Relaxed structures from a DFT study of interstitial Al in Os2Al3 (I4/mmm)

They can include metastable forms and reference structures, such as a clean host or a free molecule. Learned potentials proposed many of the starting structures, and made any amorphous part.

A periodic cell (Al76Os50), relaxed in r2SCAN:
126
Lattice="7.7646 -7.7646 7.086 7.7646 7.7646 7.086 -7.7646 7.7646 7.086" pbc="T T T"
Al -0.012 0.469 2.657
Al 4.687 -1.548 4.312
Al 1.604 1.598 4.344
Al 4.686 1.595 4.306
Al -1.574 4.67 4.316
Al 1.551 4.67 4.316
Al 4.667 4.675 4.322
Al 2.006 -1.548 4.428
Os 3.17 0.078 5.637
Os -0.012 3.11 5.561
Os 3.112 3.129 5.583
Al 4.657 -4.644 7.085
Al 4.681 -1.548 7.104
Al 7.753 -1.548 7.085
Al 4.657 1.548 7.085
Al -1.54 1.556 7.085
Al 1.517 1.556 7.085
Al -4.672 4.688 7.085
Al -1.559 4.669 7.085
Al 1.536 4.669 7.085
Al 4.649 4.688 7.085
Al 7.753 4.676 7.086
Al -4.672 7.745 7.085
Al 4.649 7.745 7.085
Al -1.559 7.764 7.085
Al 1.536 7.763 7.085
Al 7.753 7.756 7.086
Os 6.127 3.035 8.533
Os 6.197 -3.091 8.608
Os 9.309 -3.091 8.608
Os 3.082 -0.01 8.589
Os 6.197 -0.005 8.608
Os 9.309 -0.005 8.608
Os -0.012 3.105 8.593
Os 3.076 3.093 8.587
Os -3.118 6.216 8.61
Os -0.012 6.216 8.604
Os 3.095 6.216 8.61
Os -3.099 9.34 8.587
Os -0.011 9.328 8.593
Os 3.076 9.34 8.587
Os 6.22 6.216 8.697
Os 9.286 6.216 8.696
Al 7.753 4.199 9.743
Al 1.53 1.538 9.849
Al 4.607 4.601 9.826
Al -4.63 7.832 9.826
Al 4.607 7.832 9.826
Al 7.753 -4.614 9.859
Al 4.634 -1.548 9.868
Al 7.753 -1.548 9.871
Al 4.61 1.519 9.864
Al 7.753 1.518 9.859
Al -1.559 4.654 9.854
Al 1.535 4.654 9.854
Al -1.558 7.779 9.854
Al 1.535 7.779 9.854
Al 7.753 6.216 10.628
Al 3.074 -0.007 11.408
Al 6.191 -0.001 11.402
Al 9.316 -0.001 11.402
Al 12.432 -0.007 11.408
Al -0.012 3.097 11.388
Al 3.055 3.073 11.392
Al 6.137 3.07 11.43
Al 9.369 3.07 11.431
Al 12.451 3.073 11.392
Al -0.012 6.216 11.385
Al 3.055 6.216 11.398
Al -0.012 9.335 11.388
Al 3.055 9.359 11.392
Al 6.137 9.363 11.43
Al -0.012 12.44 11.404
Al 3.074 12.44 11.408
Al 5.736 6.216 11.514
Os 7.753 1.558 12.647
Os -1.555 4.66 12.648
Os 1.531 4.66 12.648
Os 7.753 4.684 12.56
Os 7.753 7.749 12.56
Os -1.555 7.773 12.648
Os 1.531 7.773 12.648
Os 4.642 -1.548 12.664
Os 7.753 -1.548 12.652
Os 10.864 -1.548 12.664
Os 1.527 1.545 12.667
Os 4.63 1.539 12.669
Os 10.877 1.539 12.669
Os 4.571 4.59 12.723
Os 10.935 4.59 12.724
Os 4.571 7.842 12.723
Os -1.55 10.888 12.667
Os 1.527 10.888 12.667
Os 4.63 10.894 12.669
Al -0.012 3.144 14.153
Al 3.084 3.121 14.171
Al 6.225 3.112 14.171
Al 9.281 3.112 14.171
Al 3.061 6.216 14.189
Al 6.213 6.216 14.17
Al 9.293 6.216 14.17
Al -0.012 9.289 14.153
Al 3.084 9.312 14.171
Os 1.614 1.633 15.619
Os 13.892 1.634 15.619
Os 1.614 10.799 15.619
Os 4.66 4.678 15.675
Os 7.753 4.671 15.655
Os 10.846 4.678 15.675
Os 4.66 7.754 15.675
Os 7.753 7.761 15.655
Os 4.666 10.858 15.673
Al 6.212 3.131 16.935
Al 9.294 3.131 16.935
Al 6.212 6.216 16.938
Al 9.294 6.216 16.938
Al 6.212 9.302 16.935
Al 3.135 12.365 16.912
Al 3.131 3.15 16.95
Al 12.375 3.15 16.95
Al 3.108 6.216 16.954
Al 3.131 9.283 16.95
Al 7.753 7.757 18.49
Os 6.208 6.216 19.773
Os 9.298 6.216 19.773
Os 6.215 9.31 19.753

A periodic cell (Al76Os50), relaxed in r2SCAN:
126
Lattice="7.7646 -7.7646 7.086 7.7646 7.7646 7.086 -7.7646 7.7646 7.086" pbc="T T T"
Os -1.574 1.592 1.501
Os 1.549 1.573 1.524
Al 4.696 -1.468 4.344
Al -1.594 1.613 4.306
Al 1.549 1.613 4.311
Al 4.692 1.613 4.306
Al -4.674 4.68 4.318
Al -1.57 4.68 4.302
Al 1.549 4.68 4.298
Al 4.668 4.68 4.302
Al 1.549 -1.07 4.428
Os -0.077 0.097 5.637
Os 3.175 0.097 5.637
Os -3.122 3.142 5.581
Os -0.007 3.137 5.562
Os 3.105 3.137 5.562
Al 4.654 -4.614 7.085
Al 4.653 -1.556 7.085
Al 1.549 -1.546 7.084
Al -1.546 1.584 7.085
Al 1.549 1.607 7.103
Al 4.644 1.584 7.085
Al -4.675 4.68 7.087
Al -1.523 4.68 7.067
Al 1.549 4.68 7.085
Al 4.62 4.68 7.067
Al 1.549 7.753 7.103
Os -3.034 3.054 8.533
Os 6.131 3.054 8.533
Os -3.033 6.306 8.533
Os 6.131 6.305 8.533
Os 3.094 -3.085 8.569
Os 6.202 -3.085 8.592
Os 9.313 -3.085 8.604
Os 0.011 0.008 8.588
Os 3.087 0.008 8.588
Os 6.19 0.003 8.587
Os 9.313 0.022 8.61
Os 0.006 3.123 8.608
Os 3.091 3.123 8.608
Os 0.006 6.237 8.608
Os 3.092 6.236 8.608
Os -3.092 9.357 8.587
Os 0.011 9.352 8.588
Os 3.087 9.352 8.589
Os 9.313 3.147 8.695
Os 9.314 6.212 8.696
Al -4.197 4.68 9.744
Al 7.295 4.68 9.744
Al 4.635 -4.626 9.848
Al 4.635 -1.543 9.848
Al 7.697 1.534 9.826
Al -4.6 7.826 9.826
Al 7.698 7.825 9.826
Al 7.751 -4.632 9.854
Al 1.549 -1.545 9.852
Al 7.751 -1.538 9.854
Al -1.517 1.536 9.864
Al 4.615 1.537 9.864
Al 1.549 1.56 9.868
Al -1.517 4.68 9.859
Al 1.549 4.68 9.871
Al 4.614 4.68 9.859
Al -1.518 7.824 9.864
Al 1.549 7.8 9.868
Al 4.616 7.823 9.864
Al 9.314 4.679 10.626
Al 0.008 0 11.408
Al 3.09 0.001 11.408
Al 6.17 -0.018 11.392
Al 9.313 -0.018 11.397
Al 12.456 -0.018 11.392
Al 0.002 3.117 11.402
Al 3.095 3.117 11.402
Al 6.166 3.063 11.43
Al 12.461 3.063 11.43
Al 0.002 6.243 11.402
Al 3.096 6.243 11.402
Al 6.166 6.296 11.431
Al 0.008 9.359 11.408
Al 3.09 9.359 11.408
Al 0.008 12.444 11.404
Al 9.314 2.663 11.514
Os 7.757 -1.541 12.648
Os 10.87 -1.542 12.648
Os -1.557 4.68 12.646
Os 4.655 4.68 12.646
Os 7.781 4.679 12.558
Os 10.846 4.68 12.558
Os 1.549 -1.54 12.687
Os 4.642 -1.546 12.667
Os 7.687 1.498 12.723
Os 10.94 1.498 12.723
Os -1.538 1.556 12.669
Os 1.549 1.568 12.664
Os 4.636 1.556 12.669
Os 1.549 4.68 12.652
Os -1.538 7.804 12.669
Os 1.549 7.791 12.664
Os 4.636 7.803 12.669
Os -1.545 10.906 12.668
Os 1.549 10.9 12.687
Al 0.021 0.018 14.171
Al 3.077 0.019 14.172
Al 6.218 0.011 14.171
Al 12.41 0.011 14.171
Al 0.002 3.133 14.171
Al 3.095 3.133 14.171
Al 9.314 3.14 14.17
Al 6.209 3.151 14.171
Al 0.001 6.227 14.171
Al 3.096 6.227 14.171
Al 6.209 6.208 14.171
Al 0.021 9.341 14.172
Al 3.077 9.34 14.171
Al 0.009 12.444 14.173
Os 4.66 4.68 15.678
Os 7.768 4.68 15.655
Os 4.672 7.767 15.673
Al 3.111 3.133 16.94
Al 6.227 3.138 16.934
Al 9.314 3.139 16.938
Al 3.111 6.227 16.94
Al 6.228 6.221 16.935
Al 3.165 9.298 16.912
Os 6.22 6.218 19.753
